Relaxed surfaces of CoZn4S5 (I-4)

Miller indices refer to the conventional cell with roughly a = 8.5 Å, c = 5.4 Å. A slab's termination, or an adsorbate's site, needn't be the most stable one. Unless it was free, the lattice is the bulk crystal's, which may come from another functional.

A (120) slab (12 Co, 60 S and 48 Zn atoms), relaxed in r2SCAN:
120
Lattice="10.7408 0 0 0 18.9814 0 0 0 23.5578" pbc="T T F"
S 4.013 1.897 6.88
S 9.384 1.897 6.88
S 3.974 5.699 6.944
S 9.344 5.699 6.944
S 4.051 9.516 6.914
S 9.422 9.516 6.914
S 4.043 13.26 6.917
S 9.414 13.26 6.917
S 4.007 17.081 6.883
S 9.377 17.081 6.883
Co 5.183 11.39 7.365
Co 10.553 11.39 7.365
Zn 5.07 -0.002 7.462
Zn 10.441 -0.002 7.462
Zn 5.063 3.798 7.473
Zn 10.433 3.798 7.473
Zn 5.075 7.588 7.473
Zn 10.445 7.588 7.473
Zn 5.078 15.188 7.452
Zn 10.449 15.188 7.452
Zn 2.756 1.902 8.822
Zn 8.127 1.902 8.822
Zn 2.775 9.5 8.834
Zn 8.145 9.5 8.834
Zn 2.779 13.268 8.843
Zn 8.15 13.268 8.843
Zn 2.761 17.081 8.834
Zn 8.131 17.081 8.834
S 1.432 3.825 8.942
S 6.803 3.825 8.942
Co 2.759 5.701 8.877
Co 8.129 5.701 8.877
S 1.403 0.001 8.974
S 6.773 0.001 8.974
S 1.437 7.577 8.953
S 6.807 7.577 8.953
S 1.395 11.385 8.963
S 6.765 11.385 8.963
S 1.417 15.175 8.956
S 6.788 15.175 8.956
S 4.103 1.873 10.779
S 9.473 1.873 10.779
S 4.075 5.693 10.779
S 9.446 5.693 10.779
S 4.086 9.492 10.807
S 9.457 9.492 10.807
S 4.062 13.289 10.832
S 9.432 13.289 10.832
S 4.107 17.106 10.791
S 9.478 17.106 10.791
Co 0.065 0.001 10.853
Co 5.435 0.001 10.853
Zn 0.069 3.79 10.86
Zn 5.44 3.79 10.86
Zn 0.075 7.593 10.869
Zn 5.445 7.593 10.869
Zn 0.067 11.398 10.889
Zn 5.437 11.398 10.889
Zn 0.067 15.181 10.881
Zn 5.437 15.181 10.881
Zn 2.753 1.888 12.67
Zn 8.123 1.888 12.67
Zn 2.76 5.694 12.693
Zn 8.131 5.694 12.693
Zn 2.753 9.497 12.7
Zn 8.124 9.497 12.7
Co 2.748 13.289 12.703
Co 8.118 13.289 12.703
Zn 2.754 17.086 12.676
Zn 8.125 17.086 12.676
S 1.378 18.978 12.723
S 6.748 18.978 12.723
S 1.402 3.794 12.754
S 6.773 3.794 12.754
S 1.39 7.593 12.782
S 6.761 7.593 12.782
S 1.417 11.414 12.779
S 6.788 11.414 12.779
S 1.421 15.164 12.766
S 6.791 15.164 12.766
S 4.085 1.9 14.593
S 9.455 1.9 14.593
S 4.121 5.709 14.609
S 9.492 5.709 14.609
S 4.115 9.464 14.618
S 9.485 9.464 14.618
S 4.087 13.286 14.581
S 9.457 13.286 14.581
S 4.105 17.094 14.602
S 9.475 17.094 14.602
Zn 0.099 0.018 14.714
Zn 5.469 0.018 14.714
Zn 0.091 3.786 14.728
Zn 5.462 3.786 14.728
Co 0.07 7.589 14.682
Co 5.441 7.589 14.682
Zn 0.07 11.385 14.736
Zn 5.441 11.385 14.736
Zn 0.075 15.186 14.723
Zn 5.446 15.186 14.723
Zn 2.388 5.698 16.089
Zn 7.759 5.698 16.089
Zn 2.375 9.489 16.088
Zn 7.745 9.489 16.088
Zn 2.385 13.289 16.095
Zn 7.756 13.289 16.095
Zn 2.396 17.08 16.105
Zn 7.766 17.08 16.105
Co 2.51 1.903 16.196
Co 7.88 1.903 16.196
S 1.367 0.031 16.638
S 6.737 0.031 16.638
S 1.365 3.77 16.649
S 6.735 3.77 16.649
S 1.285 7.587 16.614
S 6.656 7.587 16.614
S 1.326 11.391 16.679
S 6.697 11.391 16.679
S 1.323 15.189 16.674
S 6.693 15.189 16.674

A (312) slab (12 Co, 60 S and 48 Zn atoms), relaxed in r2SCAN with the first 40 atoms held:
120
Lattice="13.1513 0 0 -2.1897 15.4998 0 0 0 23.5644" pbc="T T F"
Zn 0.006 0.003 10.831
Zn 6.582 0.003 10.831
S 0.03 2.336 10.838
S 6.606 2.336 10.838
Co 2.193 3.101 10.834
Co 8.769 3.101 10.834
S 2.19 5.395 10.832
S 8.766 5.395 10.832
Zn 4.381 6.201 10.839
Zn 10.957 6.201 10.839
S 4.372 8.533 10.807
S 10.948 8.533 10.807
Zn -0.002 9.305 10.83
Zn 6.574 9.305 10.83
Zn 2.197 12.395 10.835
Zn 8.772 12.395 10.835
S 2.195 14.726 10.834
S 8.77 14.726 10.834
S -0.01 11.639 10.859
S 6.565 11.639 10.859
Zn 3.285 0.001 12.737
Zn 9.86 0.001 12.737
S 3.276 2.334 12.705
S 9.852 2.334 12.705
Zn 5.478 3.105 12.729
Zn 12.053 3.105 12.729
Zn 1.1 6.195 12.734
Zn 7.676 6.195 12.734
S 1.098 8.526 12.732
S 7.674 8.526 12.732
Zn 3.296 9.303 12.73
Zn 9.871 9.303 12.73
S 3.32 11.636 12.736
S 9.895 11.636 12.736
Co -1.093 12.401 12.732
Co 5.483 12.401 12.732
S -1.096 14.695 12.731
S 5.48 14.695 12.731
S 5.469 5.44 12.758
S 12.044 5.44 12.758
S -0.046 2.329 6.924
S 6.53 2.329 6.924
S 2.125 5.468 6.898
S 8.701 5.468 6.898
S -0.062 11.679 6.906
S 6.514 11.679 6.906
S 2.181 14.768 6.923
S 8.756 14.768 6.923
S 4.303 8.587 6.962
S 10.879 8.587 6.962
Co 6.386 0.139 7.346
Co 12.962 0.139 7.346
Zn 1.916 12.594 7.449
Zn 8.492 12.594 7.449
Zn 1.915 3.302 7.459
Zn 8.491 3.302 7.459
Zn 4.086 6.405 7.47
Zn 10.662 6.405 7.47
Zn -0.286 9.513 7.472
Zn 6.289 9.513 7.472
Zn 5.514 3.06 8.863
Zn 12.09 3.06 8.863
S 5.499 5.406 8.948
S 12.074 5.406 8.948
Zn 1.123 6.186 8.862
Zn 7.699 6.186 8.862
S 1.143 8.526 8.943
S 7.719 8.526 8.943
Co 3.31 9.289 8.895
Co 9.886 9.289 8.895
S 3.307 11.585 8.941
S 9.883 11.585 8.941
Zn -1.067 12.387 8.871
Zn 5.508 12.387 8.871
S -1.082 14.724 8.937
S 5.494 14.724 8.937
Zn 1.142 15.479 8.858
Zn 7.717 15.479 8.858
S 3.299 2.318 8.977
S 9.874 2.318 8.977
S 0.021 2.308 14.621
S 6.596 2.308 14.621
S 2.236 5.419 14.628
S 8.812 5.419 14.628
S 4.4 8.485 14.622
S 10.975 8.485 14.622
S 0.016 11.621 14.587
S 6.591 11.621 14.587
S 2.208 14.726 14.627
S 8.783 14.726 14.627
Zn 2.228 3.073 14.7
Zn 8.804 3.073 14.7
Co 4.4 6.187 14.67
Co 10.976 6.187 14.67
Zn 0.021 9.285 14.705
Zn 6.597 9.285 14.705
Zn 2.228 12.387 14.703
Zn 8.804 12.387 14.703
Zn -2.14 15.469 14.71
Zn 4.435 15.469 14.71
Zn 5.191 3.307 16.106
Zn 11.767 3.307 16.106
Zn 0.806 6.413 16.092
Zn 7.382 6.413 16.092
Zn 3.004 9.498 16.107
Zn 9.58 9.498 16.107
Zn -1.372 12.594 16.111
Zn 5.204 12.594 16.111
Co 3.097 0.133 16.22
Co 9.673 0.133 16.22
S 3.239 2.325 16.636
S 9.815 2.325 16.636
S 5.392 5.489 16.606
S 11.968 5.489 16.606
S -1.108 14.763 16.649
S 5.468 14.763 16.649
S 1.031 8.577 16.664
S 7.606 8.577 16.664
S 3.232 11.668 16.664
S 9.807 11.668 16.664

A (211) slab (4 Co, 20 S and 16 Zn atoms, net moment 0.3 μB), relaxed in r2SCAN with the first 16 atoms held:
40
Lattice="6.5757 0 0 -3.2895 9.4921 0 0 0 25.9593" pbc="T T F"
Zn 1.093 3.412 10.735
S 3.3 2.676 10.91
Zn 3.291 0.383 11.349
S 2.203 9.115 11.48
Zn 2.195 6.836 11.978
S 4.386 6.045 12.133
Co 4.383 3.798 12.593
S -0.03 3.049 12.749
Zn -0.006 0.762 13.21
S 2.191 0.001 13.368
Zn -1.1 7.21 13.835
S 1.107 6.474 14.01
Zn 1.098 4.181 14.449
S 3.3 3.42 14.58
Zn 3.291 1.141 15.078
S 5.482 0.35 15.232
S 3.422 1.872 6.972
S 2.359 8.4 7.623
Zn 1.461 2.044 7.768
Zn 0.387 9.335 8.034
S 4.477 5.36 8.22
Zn 2.526 6.381 8.603
Zn 4.235 3.19 8.818
S -0.162 2.227 9.136
Co 3.245 9.416 9.473
S -1.123 8.738 9.619
Zn -1.141 6.389 10.066
S 1.091 5.69 10.221
Co 2.184 7.606 15.733
S -2.221 6.833 15.836
S -0.004 3.741 16.432
Zn 4.386 4.542 16.416
S 2.177 0.78 17.097
Zn -0.117 1.453 17.13
Zn -0.75 8.029 17.118
Zn 1.401 4.997 17.705
S 1.227 7.246 17.769
Co 3.721 1.989 18.328
S 3.363 4.208 18.426
S 5.476 1.117 19.111

A (130) slab (8 Co, 40 S and 32 Zn atoms), relaxed in r2SCAN with the first 30 atoms held:
80
Lattice="10.7408 0 0 -2.6852 13.4218 0 0 0 24.7575" pbc="T T F"
S 1.363 0.828 10.501
S 6.733 0.828 10.501
Zn -0.002 12.348 10.78
Zn 5.369 12.348 10.78
S -1.363 10.474 11.066
S 4.007 10.474 11.066
Zn 0.002 8.596 11.312
Zn 5.372 8.596 11.312
S -1.343 6.711 11.58
S 4.028 6.711 11.58
Zn 0.002 4.826 11.848
Zn 5.372 4.826 11.848
S 4.007 2.947 12.093
S 9.378 2.947 12.093
Zn -0.002 1.074 12.379
Zn 5.369 1.074 12.379
S 1.363 12.594 12.659
S 6.733 12.594 12.659
Co 2.685 10.737 12.922
Co 8.056 10.737 12.922
S 1.363 8.881 13.185
S 6.733 8.881 13.185
Zn 2.684 6.979 13.465
Zn 8.054 6.979 13.465
S 1.322 5.106 13.75
S 6.693 5.106 13.75
Zn 2.687 3.227 13.996
Zn 8.057 3.227 13.996
S 1.343 1.342 14.264
S 6.713 1.342 14.264
S 3.937 9.907 7.015
S -1.519 9.819 7.145
S 9.322 6.149 7.716
S 3.935 6.199 7.68
Zn 0.056 11.099 7.763
Co -0.284 8.038 7.864
Co 4.889 8.23 7.912
S 3.853 2.487 8.226
S 9.274 2.425 8.283
Zn -0.35 4.354 8.538
Zn 5.005 4.431 8.5
S 6.586 12.089 8.82
Zn 5.066 0.825 8.991
Zn 2.997 10.06 9.021
S 1.522 12.097 8.975
Zn 10.322 0.603 9.072
Zn 7.94 10.277 9.145
S 6.661 8.33 9.397
S 1.312 8.363 9.415
Zn 2.728 6.482 9.607
Zn 8.049 6.481 9.629
S 6.737 4.547 9.97
S 1.384 4.567 9.988
Co 2.686 2.693 10.202
Co 8.072 2.695 10.199
Zn 0 12.876 14.584
Zn 5.408 12.877 14.599
S -1.346 10.985 14.757
S 4.023 10.993 14.765
Zn -0.023 9.082 15.123
Zn 5.404 9.117 15.147
S -1.359 7.196 15.379
S 4.021 7.222 15.359
Co -0.058 5.294 15.624
Zn 10.334 1.545 15.735
Co 5.46 5.427 15.663
Zn 5.082 1.324 15.799
S 4.202 3.451 15.782
S 9.329 3.515 15.922
Zn 2.317 11.172 16.245
Zn 7.689 11.192 16.255
S 6.618 13.153 16.547
S 1.186 13.102 16.594
Zn 7.567 7.371 16.845
Zn 2.272 7.545 16.779
Zn 2.794 4.49 17.024
S 1.176 9.449 17.094
S 6.617 9.419 17.081
S 6.51 5.573 17.546
S 1.164 5.718 17.616
